Relaxed structures from a DFT study of a Ga dangling bond (backed by three As) near the interface of HfO2 on GaAs(110)

They can include metastable forms and reference structures, such as a clean host or a free molecule. Learned potentials proposed many of the starting structures, and made any amorphous part.

A reaction's end (As48Ga48H5Hf39O78, net moment 1 μB), relaxed in r2SCAN:
218
Lattice="11.3358 0 0 0 12.0234 0 -0.0142 0.5917 27.5038" pbc="T T T"
As 7.04 0.113 0
Ga 8.204 2.268 0.112
As 1.241 0.105 0.306
As 6.89 4.369 0.287
Ga 2.824 2.046 0.439
As 1.313 4.039 0.433
Ga 8.686 10.374 0.483
Ga 8.491 6.162 0.626
Ga 2.651 10.15 0.578
As 1.283 8.078 0.72
As 7.328 8.319 0.651
Ga 2.617 6.027 0.8
Ga 5.837 0.188 2.203
As 9.806 2.178 2.2
Ga 0.008 0.23 2.405
As 4.288 2.12 2.42
Ga 5.65 4.175 2.413
As 4.301 10.243 2.375
Ga 11.298 4.088 2.459
As 4.31 6.208 2.504
Ga 5.69 8.241 2.503
As 9.938 6.141 2.561
As 9.95 10.252 2.56
Ga 11.243 8.201 2.697
Ga 8.503 2.161 4.307
As 1.42 0.215 4.429
As 7.067 0.173 4.358
Ga 2.906 2.163 4.446
As 1.453 4.157 4.41
As 7.066 4.151 4.423
Ga 2.856 10.243 4.404
Ga 2.845 6.191 4.487
Ga 8.46 6.158 4.504
As 7.092 8.2 4.499
Ga 8.486 10.225 4.511
As 1.455 8.212 4.554
As 9.915 2.187 6.341
Ga 5.675 0.179 6.38
Ga 0.014 4.181 6.396
Ga 5.666 4.175 6.445
As 4.238 10.215 6.432
Ga 0.007 0.195 6.454
As 4.258 2.173 6.478
As 4.264 6.19 6.487
As 9.922 6.186 6.464
Ga 0.001 8.2 6.528
Ga 5.658 8.213 6.478
As 9.931 10.207 6.498
Ga 8.498 2.19 8.354
As 1.441 4.197 8.383
As 7.074 4.185 8.448
Ga 2.819 10.221 8.447
As 7.098 12.193 8.377
As 1.392 0.19 8.494
Ga 2.828 2.175 8.475
Ga 2.85 6.201 8.498
Ga 8.489 6.194 8.455
As 1.427 8.194 8.512
As 7.081 8.214 8.474
Ga 8.528 10.199 8.513
As 9.95 2.215 10.338
Ga 0.04 4.211 10.363
Ga 5.617 4.185 10.44
As 9.905 6.182 10.447
Ga 5.656 12.205 10.354
As 4.22 2.168 10.488
As 4.256 6.22 10.516
Ga 0.024 8.149 10.524
Ga 5.638 8.251 10.46
As 4.183 10.228 10.469
As 9.974 10.175 10.533
Ga -0.001 12.224 10.544
As 7.227 12.216 12.248
Ga 8.47 2.296 12.255
As 1.506 4.195 12.319
As 7.007 4.211 12.442
Ga 8.361 6.231 12.353
As 1.431 8.111 12.547
As 7.008 8.251 12.47
Ga 2.703 10.203 12.48
Ga 8.53 10.163 12.513
Ga 2.894 2.164 12.593
Ga 2.972 6.153 12.643
As 1.36 12.246 12.631
Ga 5.561 12.126 13.929
Ga 11.313 4.51 14.139
As 10.005 2.377 14.192
As 9.638 6.233 14.405
Ga 11.163 8.147 14.421
As 4.083 10.226 14.409
Ga 5.678 4.173 14.536
Ga 5.614 8.275 14.515
As 4.283 2.107 14.598
Ga 11.164 12.313 14.624
As 9.728 10.339 14.744
As 4.28 6.201 14.753
H 8.977 2.431 15.298
O 1.144 5.044 15.429
H 8.648 11.417 15.515
O 6.297 11.626 15.613
H 6.57 8.51 15.73
O 7.026 4.143 15.957
O 0.417 8.009 16.302
O 0.123 0.754 16.507
Hf 8.336 5.632 16.741
Hf 4.399 11.883 16.666
Hf 1.586 6.24 16.823
O 8.688 7.891 17.21
O 9.089 3.846 17.308
Hf 7.342 11.671 17.277
O 5.911 1.21 17.446
O 6.538 6.316 17.442
Hf 10.284 9.042 17.363
O 3.119 1.175 17.518
O 2.731 10.731 17.497
O 8.572 1.342 17.642
Hf 10.425 2.363 17.647
Hf 6.942 2.887 17.623
O 3.246 7.482 17.648
O 2.908 4.911 17.698
O 5.386 10.5 17.839
O 9.023 10.62 17.836
O 5.112 3.792 17.866
Hf 4.65 5.945 18.027
O 0.256 5.532 18.053
Hf 1.317 12.195 18.068
O 1.11 2.477 18.213
Hf 3.23 3.02 18.393
Hf 3.715 9.29 18.498
O 0.099 10.422 18.698
O 8.734 5.967 18.753
Hf 7.441 7.587 18.939
O 10.823 0.944 19.119
O 10.658 7.932 19.069
O 5.295 7.775 19.246
O 7.296 11.795 19.421
Hf 9.355 11.681 19.602
O 7.173 3.227 19.665
O 10.437 3.471 19.678
Hf 10.564 5.92 19.651
O 2.167 9.051 19.885
O 7.724 9.277 19.914
O 1.936 0.674 20
O 4.356 2.146 20.049
O 4.919 5.24 19.992
O 2.27 3.757 20.061
O 4.189 10.385 20.236
Hf 0.739 2.414 20.447
Hf 0.185 9.15 20.396
Hf 6.286 10.514 20.576
O 7.264 6.814 20.827
Hf 8.791 3.389 20.937
O 8.947 1.25 20.969
Hf 5.542 3.458 20.974
O 0.682 6.389 21.051
O 10.158 10.606 21.101
Hf 3.503 0.582 21.244
O 9.423 5.28 21.238
Hf 5.274 6.815 21.266
O 3.3 7.065 21.468
Hf 2.281 5.169 21.568
O 5.448 12.116 21.585
O 10.056 8.037 21.69
Hf 3.139 9.167 21.76
O 5.301 8.837 21.876
O 0.171 1.28 22.091
O 0.9 3.698 22.12
O 7.232 4.331 22.125
O 4.116 4.272 22.253
O 1.151 8.92 22.258
O 7.548 10.866 22.306
O 2.898 1.862 22.588
Hf 8.188 6.256 22.585
O 3.075 11.063 22.588
O 5.942 2.312 22.709
Hf 9.194 9.575 22.734
Hf 9.673 0.884 22.862
O 9.331 2.981 22.861
Hf 0.206 7.245 23.075
O 5.882 6.5 23.182
O 7.747 8.265 23.337
O 1.785 5.888 23.391
Hf 6.274 12.261 23.385
O 10 6.046 23.626
Hf 0.947 2.415 23.753
O 10.031 11.134 23.806
Hf 5.811 8.65 23.913
O 3.545 8.812 23.948
O 7.917 1.127 24.049
Hf 4.23 3.036 23.965
Hf 7.604 3.174 24.014
O 10.251 8.596 24.187
O 5.556 10.602 24.303
O 4.607 0.956 24.489
O 7.82 5.318 24.488
O 10.715 1.442 24.617
Hf 3.425 11.394 24.573
O 1.725 12.441 24.68
O 2.431 3.211 24.842
O 4.012 5.04 24.796
O 0.186 4.215 24.899
O 5.926 3.527 25.019
Hf 5.825 5.681 25.199
O 0.882 7.273 25.176
Hf 2.038 5.248 25.296
O 0.959 9.871 25.335
Hf 9.821 5.082 25.388
Hf 11.303 11.667 25.404
O 5.696 7.619 25.565
Hf 2.553 8.538 25.668
O 8.819 3.365 25.794
Hf 10.727 8.573 26.089
O 3.42 10.312 26.32
O 3.113 6.771 26.429
O 9.734 6.782 26.572
O 10.006 10.43 26.607
H 3.874 2.616 26.797
H 6.409 8.883 26.963

A reaction's end (As48Ga48H5Hf39O78, net moment 1 μB), relaxed in r2SCAN:
218
Lattice="11.3358 0 0 0 12.0234 0 -0.0142 0.5917 27.5038" pbc="T T T"
As 7.048 0.114 0.001
Ga 8.207 2.273 0.11
As 1.251 0.109 0.311
As 6.894 4.375 0.287
Ga 2.835 2.049 0.442
As 1.327 4.04 0.439
Ga 8.693 10.378 0.492
Ga 8.5 6.163 0.634
Ga 2.657 10.154 0.584
As 1.29 8.081 0.725
As 7.339 8.321 0.654
Ga 2.626 6.03 0.805
Ga 5.848 0.186 2.206
As 9.816 2.176 2.2
Ga 0.02 0.23 2.41
As 4.302 2.118 2.422
Ga 5.663 4.173 2.417
As 4.312 10.241 2.378
Ga 11.311 4.084 2.463
As 4.322 6.206 2.506
Ga 5.701 8.239 2.505
As 9.952 6.138 2.565
As 9.963 10.251 2.562
Ga 11.254 8.199 2.703
Ga 8.519 2.154 4.31
As 1.437 0.209 4.433
As 7.083 0.167 4.358
Ga 2.923 2.157 4.449
As 1.468 4.149 4.413
As 7.083 4.145 4.425
Ga 2.872 10.236 4.409
Ga 2.86 6.183 4.491
Ga 8.477 6.151 4.508
As 7.109 8.193 4.497
Ga 8.501 10.219 4.511
As 1.471 8.205 4.558
As 9.933 2.176 6.345
Ga 5.693 0.168 6.38
Ga 0.034 4.169 6.402
Ga 5.688 4.164 6.449
As 4.259 10.202 6.436
Ga 0.027 0.184 6.458
As 4.279 2.162 6.479
As 4.284 6.177 6.489
As 9.944 6.174 6.467
Ga 0.022 8.188 6.534
Ga 5.677 8.199 6.476
As 9.953 10.195 6.492
Ga 8.519 2.174 8.359
As 1.464 4.179 8.39
As 7.12 12.176 8.374
Ga 2.853 2.158 8.476
As 7.097 4.172 8.453
Ga 2.873 6.183 8.502
Ga 8.517 6.179 8.461
As 1.455 8.176 8.516
As 7.105 8.196 8.468
Ga 2.843 10.205 8.455
Ga 8.551 10.182 8.503
As 1.417 12.197 8.496
As 9.976 2.19 10.34
Ga 0.065 4.183 10.371
Ga 5.64 4.167 10.445
Ga 5.685 12.183 10.353
As 4.249 2.146 10.488
As 4.272 6.199 10.527
As 9.942 6.163 10.451
Ga 0.062 8.134 10.535
Ga 5.657 8.226 10.451
As 4.212 10.209 10.479
As 10.005 10.152 10.512
Ga 0.032 12.2 10.55
As 7.278 12.177 12.227
Ga 8.503 2.269 12.263
As 1.523 4.151 12.335
As 7.038 4.185 12.441
Ga 8.408 6.195 12.363
As 7.059 8.222 12.447
Ga 8.589 10.129 12.504
Ga 2.748 10.194 12.504
Ga 2.918 2.12 12.586
Ga 2.968 6.127 12.643
As 1.462 8.104 12.574
As 1.374 12.221 12.651
Ga 5.675 12.083 13.955
As 10.021 2.333 14.213
Ga 0.001 4.489 14.161
As 9.684 6.23 14.413
Ga 5.622 8.194 14.447
Ga 11.184 8.189 14.421
As 4.158 10.21 14.437
Ga 5.709 4.142 14.53
As 4.347 2.055 14.57
Ga 11.127 12.225 14.639
As 9.799 10.187 14.687
As 4.286 6.144 14.76
H 8.97 2.386 15.303
O 1.173 5.054 15.438
O 6.476 11.648 15.618
O 7.028 4.135 15.958
O 0.431 8.035 16.316
H 6.541 8.771 16.259
O 0.078 0.73 16.523
Hf 4.357 11.958 16.637
Hf 8.345 5.633 16.747
Hf 1.57 6.264 16.835
H 6.761 9.052 16.98
O 8.753 7.834 17.183
O 9.068 3.83 17.32
Hf 10.27 9.07 17.336
O 6.538 6.34 17.417
Hf 7.226 11.613 17.407
O 3.078 1.215 17.491
O 5.861 1.222 17.452
O 2.694 10.767 17.479
Hf 6.93 2.884 17.623
O 3.243 7.515 17.635
O 8.533 1.314 17.694
Hf 10.388 2.342 17.653
O 2.897 4.946 17.728
O 8.981 10.652 17.817
O 5.098 3.808 17.86
O 5.302 10.614 17.863
O 0.227 5.555 18.049
Hf 4.649 5.972 18.02
Hf 1.289 12.212 18.075
O 1.079 2.488 18.214
Hf 3.213 3.047 18.398
Hf 3.671 9.328 18.497
O 0.059 10.445 18.703
O 8.705 5.965 18.765
Hf 7.438 7.616 18.915
O 10.809 0.955 19.146
O 10.631 7.956 19.071
O 5.284 7.795 19.237
O 7.256 11.81 19.503
Hf 9.331 11.7 19.605
O 7.156 3.232 19.665
O 10.42 3.485 19.686
Hf 10.543 5.945 19.651
O 2.137 9.079 19.878
O 7.713 9.302 19.91
O 1.928 0.691 20.001
O 4.92 5.253 19.986
O 4.34 2.158 20.05
O 2.252 3.771 20.062
O 4.174 10.382 20.252
Hf 0.719 2.43 20.449
Hf 0.153 9.172 20.396
Hf 6.267 10.494 20.649
O 7.253 6.851 20.823
Hf 8.776 3.404 20.936
O 8.933 1.264 20.979
Hf 5.529 3.47 20.974
O 0.665 6.401 21.053
O 10.129 10.624 21.11
O 9.408 5.297 21.241
Hf 3.487 0.596 21.253
Hf 5.267 6.827 21.256
O 3.289 7.082 21.455
Hf 2.266 5.184 21.568
O 5.424 12.118 21.618
O 10.038 8.052 21.698
Hf 3.117 9.175 21.762
O 5.291 8.848 21.888
O 0.163 1.293 22.097
O 0.89 3.711 22.125
O 7.216 4.35 22.121
O 4.101 4.286 22.25
O 1.132 8.933 22.254
O 7.523 10.861 22.35
O 2.889 1.876 22.596
Hf 8.175 6.275 22.578
O 3.051 11.073 22.594
O 5.93 2.326 22.714
Hf 9.186 9.587 22.754
Hf 9.665 0.901 22.869
O 9.32 2.999 22.862
Hf 0.195 7.257 23.077
O 5.868 6.516 23.181
O 1.777 5.904 23.391
O 7.738 8.275 23.353
Hf 6.256 12.279 23.413
O 9.987 6.062 23.626
Hf 0.938 2.43 23.758
O 10.023 11.151 23.815
Hf 5.8 8.66 23.924
O 3.532 8.816 23.947
Hf 4.219 3.052 23.967
Hf 7.593 3.191 24.011
O 7.908 1.144 24.055
O 10.247 8.609 24.197
O 5.532 10.613 24.317
O 4.59 0.971 24.503
O 7.808 5.333 24.485
O 10.706 1.457 24.624
Hf 3.41 11.404 24.578
O 1.714 12.459 24.684
O 2.421 3.225 24.848
O 4.003 5.053 24.791
O 0.177 4.232 24.902
O 5.916 3.54 25.022
Hf 5.816 5.692 25.197
O 0.879 7.285 25.179
Hf 2.03 5.261 25.298
O 0.958 9.885 25.339
Hf 9.808 5.096 25.384
Hf 11.298 11.681 25.409
O 5.682 7.628 25.573
Hf 2.55 8.546 25.672
O 8.809 3.377 25.79
Hf 10.729 8.583 26.098
O 3.418 10.318 26.323
O 3.11 6.777 26.43
O 9.737 6.789 26.576
O 10.009 10.439 26.614
H 3.881 2.619 26.796
H 6.422 8.883 26.964

A reaction's end (As48Ga48H5Hf39O78, net moment 1 μB), relaxed in r2SCAN:
218
Lattice="11.3358 0 0 0 12.0234 0 -0.0142 0.5917 27.5038" pbc="T T T"
As 7.049 0.113 0.009
Ga 8.209 2.27 0.116
As 1.252 0.108 0.308
As 6.897 4.372 0.29
Ga 2.836 2.05 0.444
As 1.326 4.041 0.44
Ga 8.694 10.376 0.494
Ga 8.501 6.163 0.636
Ga 2.659 10.153 0.584
As 1.291 8.08 0.723
As 7.339 8.32 0.658
Ga 2.629 6.029 0.805
Ga 5.85 0.191 2.215
As 9.82 2.182 2.205
Ga 0.025 0.235 2.411
As 4.302 2.124 2.427
Ga 5.665 4.179 2.423
As 4.312 10.246 2.385
Ga 11.312 4.092 2.467
As 4.324 6.213 2.508
Ga 5.704 8.246 2.514
As 9.953 6.146 2.569
As 9.966 10.258 2.565
Ga 11.259 8.206 2.706
Ga 8.522 2.166 4.316
As 1.438 0.22 4.438
As 7.085 0.178 4.368
As 1.471 4.163 4.417
As 7.085 4.157 4.431
Ga 2.876 10.249 4.423
Ga 2.924 2.169 4.456
Ga 2.865 6.196 4.497
Ga 8.479 6.165 4.517
As 7.11 8.207 4.508
Ga 8.505 10.231 4.517
As 1.475 8.217 4.562
As 9.939 2.194 6.349
Ga 5.697 0.186 6.394
Ga 0.038 4.188 6.407
Ga 0.03 0.2 6.467
As 4.279 2.179 6.488
Ga 5.689 4.179 6.457
As 4.29 6.197 6.495
As 9.946 6.193 6.477
Ga 0.028 8.207 6.54
Ga 5.681 8.22 6.491
As 4.26 10.222 6.458
As 9.954 10.211 6.501
Ga 8.531 2.196 8.367
As 1.474 4.209 8.39
As 7.128 12.202 8.385
As 1.42 0.194 8.507
Ga 2.855 2.18 8.49
As 7.098 4.189 8.461
Ga 2.881 6.21 8.508
Ga 8.511 6.199 8.469
As 1.456 8.2 8.527
As 7.103 8.219 8.488
Ga 2.849 10.23 8.488
Ga 8.552 10.205 8.515
As 10.009 2.224 10.334
Ga 0.073 4.228 10.368
Ga 5.714 12.223 10.383
As 4.253 2.17 10.502
Ga 5.641 4.193 10.455
As 4.269 6.222 10.54
As 9.916 6.188 10.468
Ga 0.04 8.15 10.532
Ga 5.657 8.246 10.473
As 4.239 10.246 10.511
As 9.994 10.178 10.529
Ga 0.039 12.216 10.564
Ga 8.543 2.319 12.253
As 1.523 4.183 12.334
As 7.314 12.242 12.251
Ga 8.372 6.243 12.385
As 7.04 4.206 12.45
As 7.01 8.269 12.489
Ga 2.764 10.194 12.509
Ga 8.569 10.155 12.523
Ga 2.916 2.153 12.595
As 1.438 8.112 12.559
Ga 2.967 6.153 12.665
As 1.401 12.231 12.658
Ga 5.624 12.215 13.911
As 10.045 2.349 14.218
Ga -0.007 4.512 14.155
As 9.667 6.246 14.425
Ga 11.176 8.197 14.421
Ga 5.7 4.162 14.532
As 4.284 2.128 14.625
Ga 5.646 8.196 14.551
As 3.871 9.946 14.646
Ga 11.142 12.229 14.628
As 9.798 10.204 14.692
As 4.303 6.156 14.771
H 2.765 9.019 15.217
H 8.978 2.395 15.293
O 1.173 5.079 15.421
O 6.34 11.586 15.576
H 6.613 8.474 15.742
O 7.027 4.131 15.958
O 0.389 8.019 16.326
O 0.086 0.716 16.515
Hf 4.352 11.901 16.605
Hf 8.327 5.621 16.747
Hf 1.557 6.262 16.84
O 8.654 7.893 17.22
O 9.06 3.824 17.323
Hf 10.232 9.066 17.338
Hf 7.219 11.62 17.348
O 5.867 1.2 17.421
O 6.525 6.302 17.441
O 3.083 1.176 17.491
O 2.71 10.742 17.497
O 8.521 1.309 17.642
Hf 10.385 2.33 17.636
Hf 6.925 2.873 17.615
O 2.881 4.917 17.715
O 3.226 7.484 17.655
O 5.359 10.522 17.809
O 8.961 10.66 17.798
O 5.089 3.782 17.858
O 0.217 5.527 18.044
Hf 4.631 5.94 18.015
Hf 1.289 12.192 18.069
O 1.075 2.465 18.206
Hf 3.204 3.019 18.382
Hf 3.693 9.295 18.495
O 0.041 10.424 18.689
O 8.709 5.957 18.757
Hf 7.417 7.58 18.938
O 10.79 0.938 19.126
O 10.626 7.936 19.06
O 5.278 7.775 19.24
O 7.238 11.796 19.454
Hf 10.542 5.927 19.647
Hf 9.314 11.682 19.594
O 7.152 3.216 19.659
O 10.414 3.467 19.681
O 2.139 9.069 19.874
O 7.704 9.289 19.89
O 1.915 0.671 19.999
O 4.336 2.139 20.042
O 4.915 5.235 19.985
O 2.248 3.748 20.056
O 4.183 10.372 20.233
Hf 0.712 2.413 20.441
Hf 0.151 9.152 20.384
Hf 6.266 10.487 20.628
O 7.246 6.828 20.835
Hf 8.771 3.39 20.932
O 8.919 1.244 20.969
Hf 5.523 3.452 20.966
O 0.664 6.387 21.046
O 10.122 10.605 21.095
Hf 3.482 0.584 21.244
O 9.403 5.282 21.237
Hf 5.254 6.801 21.268
O 3.281 7.066 21.455
Hf 2.259 5.163 21.562
O 5.422 12.108 21.604
O 10.037 8.036 21.692
Hf 3.115 9.162 21.755
O 5.286 8.83 21.88
O 0.154 1.279 22.09
O 0.882 3.696 22.119
O 7.212 4.334 22.12
O 4.1 4.276 22.246
O 1.13 8.919 22.246
O 7.526 10.853 22.329
O 2.886 1.863 22.588
Hf 8.174 6.257 22.584
O 3.053 11.059 22.584
O 5.924 2.312 22.709
Hf 9.185 9.572 22.745
Hf 9.658 0.883 22.86
O 9.315 2.98 22.855
Hf 0.195 7.244 23.073
O 5.864 6.501 23.187
O 7.735 8.264 23.345
O 1.772 5.886 23.386
Hf 6.252 12.267 23.4
O 9.987 6.047 23.625
Hf 0.933 2.416 23.753
O 10.021 11.136 23.807
Hf 5.796 8.647 23.918
O 3.529 8.805 23.944
O 7.903 1.129 24.05
Hf 4.217 3.04 23.963
Hf 7.591 3.176 24.012
O 10.245 8.595 24.192
O 5.532 10.601 24.305
O 4.588 0.957 24.495
O 7.806 5.32 24.486
O 10.7 1.443 24.617
Hf 3.407 11.392 24.57
O 1.711 12.447 24.675
O 2.418 3.213 24.84
O 4 5.04 24.791
O 0.174 4.218 24.903
O 5.914 3.528 25.019
Hf 5.813 5.68 25.203
O 0.88 7.274 25.174
Hf 2.027 5.25 25.295
O 0.956 9.875 25.333
Hf 9.807 5.085 25.387
Hf 11.294 11.67 25.404
O 5.684 7.619 25.571
Hf 2.549 8.537 25.672
O 8.808 3.366 25.788
Hf 10.728 8.574 26.094
O 3.417 10.312 26.318
O 3.111 6.768 26.427
O 9.737 6.782 26.575
O 10.008 10.431 26.611
H 3.881 2.625 26.797
H 6.421 8.886 26.968

A reaction's end (As48Ga48H5Hf39O78, net moment 1 μB), relaxed in HSE06:
218
Lattice="11.3358 0 0 0 12.0234 0 -0.0142 0.5917 27.5038" pbc="T T T"
As 7.052 0.111 0
Ga 8.21 2.271 0.105
As 1.251 0.105 0.307
As 6.9 4.373 0.282
Ga 2.838 2.043 0.436
As 1.334 4.035 0.438
Ga 8.697 10.373 0.479
Ga 8.509 6.16 0.631
As 7.34 8.314 0.648
Ga 2.66 10.153 0.577
As 1.293 8.078 0.723
Ga 2.632 6.026 0.798
Ga 5.854 0.183 2.201
As 9.816 2.175 2.191
Ga 0.019 0.229 2.404
As 4.306 2.114 2.416
Ga 5.665 4.171 2.41
As 4.315 10.241 2.373
Ga 11.314 4.081 2.459
As 4.326 6.205 2.502
Ga 5.704 8.238 2.499
As 9.959 6.135 2.563
As 9.962 10.249 2.555
Ga 11.255 8.199 2.704
Ga 8.522 2.153 4.303
As 1.437 0.209 4.426
As 7.086 0.166 4.352
Ga 2.927 2.155 4.443
As 1.472 4.147 4.408
As 7.085 4.143 4.418
Ga 2.875 10.237 4.403
Ga 8.479 6.15 4.503
Ga 2.863 6.181 4.485
As 7.112 8.192 4.49
Ga 8.503 10.218 4.507
As 1.476 8.205 4.554
As 9.935 2.176 6.338
Ga 5.697 0.167 6.375
Ga 0.037 4.168 6.397
Ga 5.691 4.163 6.444
As 4.261 10.203 6.431
Ga 0.03 0.185 6.454
As 4.282 2.161 6.474
As 4.287 6.177 6.483
As 9.947 6.174 6.461
Ga 0.026 8.188 6.529
Ga 5.679 8.199 6.469
As 9.956 10.195 6.487
Ga 8.522 2.174 8.353
As 1.468 4.179 8.383
As 7.1 4.173 8.449
As 7.124 12.176 8.369
Ga 2.856 2.157 8.472
Ga 2.877 6.184 8.496
Ga 8.52 6.18 8.455
As 1.459 8.177 8.511
As 7.108 8.197 8.46
Ga 2.846 10.207 8.451
Ga 8.555 10.183 8.499
As 1.418 12.198 8.492
As 9.98 2.191 10.334
Ga 5.688 12.183 10.348
Ga 0.069 4.185 10.365
Ga 5.64 4.169 10.44
As 9.946 6.164 10.444
Ga 5.659 8.23 10.44
As 4.251 2.146 10.484
As 4.275 6.202 10.52
Ga 0.067 8.135 10.53
As 4.212 10.212 10.477
As 10.01 10.152 10.506
Ga 0.035 12.201 10.548
As 7.29 12.177 12.216
Ga 8.505 2.274 12.255
As 1.529 4.153 12.327
As 7.038 4.189 12.438
Ga 8.411 6.198 12.352
As 7.062 8.223 12.433
Ga 8.595 10.127 12.499
Ga 2.752 10.197 12.505
Ga 2.921 2.119 12.582
Ga 2.972 6.13 12.635
As 1.466 8.106 12.569
As 1.375 12.223 12.65
Ga 5.69 12.075 13.948
As 10.027 2.347 14.201
Ga 0.011 4.502 14.155
As 9.688 6.24 14.401
Ga 5.632 8.187 14.437
Ga 11.192 8.198 14.419
As 4.171 10.21 14.432
Ga 5.711 4.142 14.529
As 4.361 2.046 14.556
Ga 11.13 12.24 14.635
As 9.807 10.196 14.679
As 4.284 6.142 14.75
H 8.983 2.407 15.297
O 1.166 5.063 15.443
O 6.463 11.648 15.627
O 7.023 4.14 15.961
O 0.426 8.043 16.313
H 6.544 8.735 16.317
O 0.079 0.75 16.518
Hf 4.358 11.968 16.631
Hf 8.342 5.637 16.739
Hf 1.574 6.275 16.832
H 6.691 9.033 17.038
O 8.743 7.836 17.178
O 9.061 3.833 17.316
Hf 10.258 9.073 17.331
O 5.864 1.232 17.448
O 6.539 6.331 17.424
Hf 7.224 11.632 17.411
O 3.075 1.229 17.479
O 2.698 10.785 17.478
Hf 6.927 2.894 17.627
O 3.244 7.521 17.633
O 8.533 1.323 17.696
Hf 10.387 2.351 17.652
O 2.9 4.953 17.72
O 8.97 10.655 17.811
O 5.097 3.814 17.868
O 5.301 10.627 17.861
Hf 4.647 5.974 18.02
O 0.24 5.578 18.058
Hf 1.292 12.232 18.069
O 1.078 2.493 18.213
Hf 3.209 3.056 18.396
Hf 3.668 9.338 18.491
O 0.042 10.457 18.699
O 8.711 5.968 18.752
Hf 7.434 7.607 18.909
O 10.815 0.966 19.136
O 10.627 7.968 19.07
O 5.278 7.784 19.234
O 7.268 11.808 19.503
Hf 10.542 5.955 19.649
Hf 9.34 11.71 19.595
O 7.153 3.235 19.669
O 10.418 3.488 19.681
O 2.135 9.097 19.873
O 7.685 9.296 19.893
O 1.932 0.707 19.994
O 4.91 5.257 19.991
O 4.334 2.168 20.051
O 2.246 3.78 20.055
O 4.18 10.375 20.246
Hf 0.719 2.438 20.443
Hf 0.149 9.183 20.391
Hf 6.267 10.497 20.645
O 7.248 6.846 20.817
Hf 8.775 3.408 20.932
O 8.946 1.268 20.975
Hf 5.524 3.477 20.975
O 0.661 6.395 21.056
O 10.118 10.626 21.102
O 9.399 5.301 21.233
Hf 5.264 6.838 21.245
Hf 3.488 0.606 21.251
O 3.289 7.087 21.454
Hf 2.268 5.184 21.571
O 5.421 12.123 21.609
O 10.046 8.066 21.691
Hf 3.114 9.179 21.758
O 5.284 8.851 21.887
O 0.164 1.304 22.091
O 0.903 3.707 22.123
O 7.214 4.345 22.117
O 1.132 8.933 22.242
O 4.099 4.281 22.252
O 7.513 10.855 22.346
O 2.89 1.876 22.601
Hf 8.165 6.273 22.575
O 3.051 11.08 22.578
O 5.925 2.329 22.715
Hf 9.185 9.592 22.75
Hf 9.669 0.912 22.869
O 9.311 3.001 22.857
Hf 0.19 7.259 23.068
O 5.871 6.524 23.172
O 7.739 8.277 23.343
O 1.774 5.912 23.387
Hf 6.255 12.282 23.404
O 9.977 6.072 23.621
Hf 0.952 2.421 23.75
O 10.019 11.158 23.806
Hf 5.802 8.664 23.915
O 7.906 1.147 24.042
Hf 4.219 3.048 23.969
Hf 7.59 3.191 24.009
O 3.527 8.85 23.951
O 10.246 8.613 24.189
O 5.534 10.617 24.31
O 4.592 0.963 24.491
O 7.804 5.329 24.476
O 10.718 1.455 24.614
Hf 3.417 11.391 24.566
O 1.717 12.443 24.679
O 2.421 3.229 24.845
O 4.001 5.051 24.788
O 0.178 4.244 24.901
O 5.916 3.548 25.016
Hf 5.812 5.693 25.187
O 0.875 7.291 25.172
Hf 2.026 5.261 25.29
O 0.951 9.88 25.343
Hf 9.807 5.099 25.374
Hf 11.3 11.678 25.402
O 5.686 7.63 25.558
Hf 2.542 8.548 25.674
O 8.809 3.384 25.786
Hf 10.729 8.581 26.089
O 3.412 10.319 26.317
O 3.103 6.778 26.422
O 9.737 6.787 26.571
O 10.008 10.438 26.604
H 3.889 2.608 26.789
H 6.43 8.85 26.954
